Relaxed crystal structures

PbPr2Se4 (I-42d), relaxed in r2SCAN+rVV10:
{"group": "I-42d", "cell": {"a": 9.042, "c": 9.036}, "sites": [["Pb", "4a", 0, 0, 0], ["Pr", "8d", 0.3676, 0.25, 0.125], ["Se", "16e", 0.0749, 0.1741, 0.3067]]}

Na4PbSi2Se6 (C2), relaxed in r2SCAN+rVV10:
{"group": "C2", "cell": {"a": 7.034, "b": 12.147, "c": 7.873, "beta": 107.39}, "sites": [["Na", "2a", 0, 0, 0], ["Na", "2a", 0, 0.3206, 0], ["Na", "2a", 0, 0.6498, 0], ["Na", "2b", 0, 0.4893, 0.5], ["Pb", "2b", 0, 0.1585, 0.5], ["Si", "4c", 0.0503, 0.8239, 0.6551], ["Se", "4c", 0.2263, 0.8261, 0.2512], ["Se", "4c", 0.2326, 0.6673, 0.747], ["Se", "4c", 0.2408, 0.9771, 0.7492]]}

K6PbSe4 (P63mc), relaxed in r2SCAN+rVV10:
{"group": "P6_3mc", "cell": {"a": 10.745, "c": 7.692}, "sites": [["K", "6c", 0.1469, 0.8531, 0], ["K", "6c", 0.4739, 0.5261, 0.3172], ["Pb", "2b", "1/3", "2/3", 0.6836], ["Se", "2b", "1/3", "2/3", 0.0579], ["Se", "6c", 0.1822, 0.8178, 0.5795]]}

SrNd2Si2Se8 (Cc), no spin, relaxed in r2SCAN+rVV10:
{"group": "Cc", "cell": {"a": 16.044, "b": 9.45, "c": 10.625, "beta": 119.21}, "sites": [["Sr", "4a", 0, 0.0766, 0], ["Nd", "4a", 0.1692, 0.4408, 0.484], ["Nd", "4a", 0.3251, 0.0969, -0.0095], ["Si", "4a", 0.0814, 0.2623, 0.7199], ["Si", "4a", 0.2577, 0.2393, 0.2618], ["Se", "4a", 0.0996, 0.0463, 0.8193], ["Se", "4a", 0.1108, 0.3327, 0.1786], ["Se", "4a", 0.2319, 0.348, 0.7954], ["Se", "4a", 0.2589, 0.0126, 0.1932], ["Se", "4a", 0.3317, 0.243, 0.5082], ["Se", "4a", 0.3342, 0.3727, 0.1698], ["Se", "4a", 0.4976, 0.0958, 0.2893], ["Se", "4a", 0.4999, 0.236, 0.9731]]}

PbY2Si2Se8 (Cc), relaxed in r2SCAN+rVV10:
{"group": "Cc", "cell": {"a": 15.715, "b": 9.364, "c": 10.399, "beta": 119.49}, "sites": [["Pb", "4a", 0, 0.075, 0], ["Y", "4a", 0.1683, 0.4377, 0.4773], ["Y", "4a", 0.3241, 0.0997, -0.0109], ["Si", "4a", 0.0817, 0.2684, 0.7146], ["Si", "4a", 0.2565, 0.2356, 0.2594], ["Se", "4a", 0.1023, 0.0519, 0.8245], ["Se", "4a", 0.1054, 0.3283, 0.1716], ["Se", "4a", 0.2349, 0.3539, 0.7893], ["Se", "4a", 0.2601, 0.0066, 0.1935], ["Se", "4a", 0.3292, 0.2412, 0.5101], ["Se", "4a", 0.3303, 0.3686, 0.1577], ["Se", "4a", 0.4963, 0.0894, 0.2846], ["Se", "4a", 0.4983, 0.2315, 0.9634]]}

Cs6PbSe4 (P63mc), relaxed in r2SCAN+rVV10:
{"group": "P6_3mc", "cell": {"a": 11.647, "c": 8.017}, "sites": [["Cs", "6c", 0.1497, 0.8503, 0], ["Cs", "6c", 0.477, 0.523, 0.2914], ["Pb", "2b", "1/3", "2/3", 0.656], ["Se", "2b", "1/3", "2/3", 0.0126], ["Se", "6c", 0.1895, 0.8105, 0.5635]]}

PbNd2Si2Se8 (C2/c), relaxed in r2SCAN+rVV10:
{"group": "C2/c", "cell": {"a": 16.358, "b": 9.172, "c": 11.034, "beta": 122.94}, "sites": [["Pb", "4e", 0, 0.4105, 0.25], ["Nd", "8f", 0.1541, 0.0929, 0.7533], ["Si", "8f", 0.092, 0.2506, 0.021], ["Se", "8f", 0.0778, 0.0174, 0.9395], ["Se", "8f", 0.9421, 0.3378, 0.9395], ["Se", "8f", 0.1866, 0.2437, 0.2673], ["Se", "8f", 0.1661, 0.3877, 0.936]]}

K6PbSe4 (P63mc), relaxed in r2SCAN:
{"group": "P6_3mc", "cell": {"a": 10.734, "c": 7.987}, "sites": [["K", "6c", 0.1466, 0.8534, 0], ["K", "6c", 0.4708, 0.5292, 0.3304], ["Pb", "2b", "1/3", "2/3", 0.7044], ["Se", "2b", "1/3", "2/3", 0.0693], ["Se", "6c", 0.1829, 0.8171, 0.5944]]}
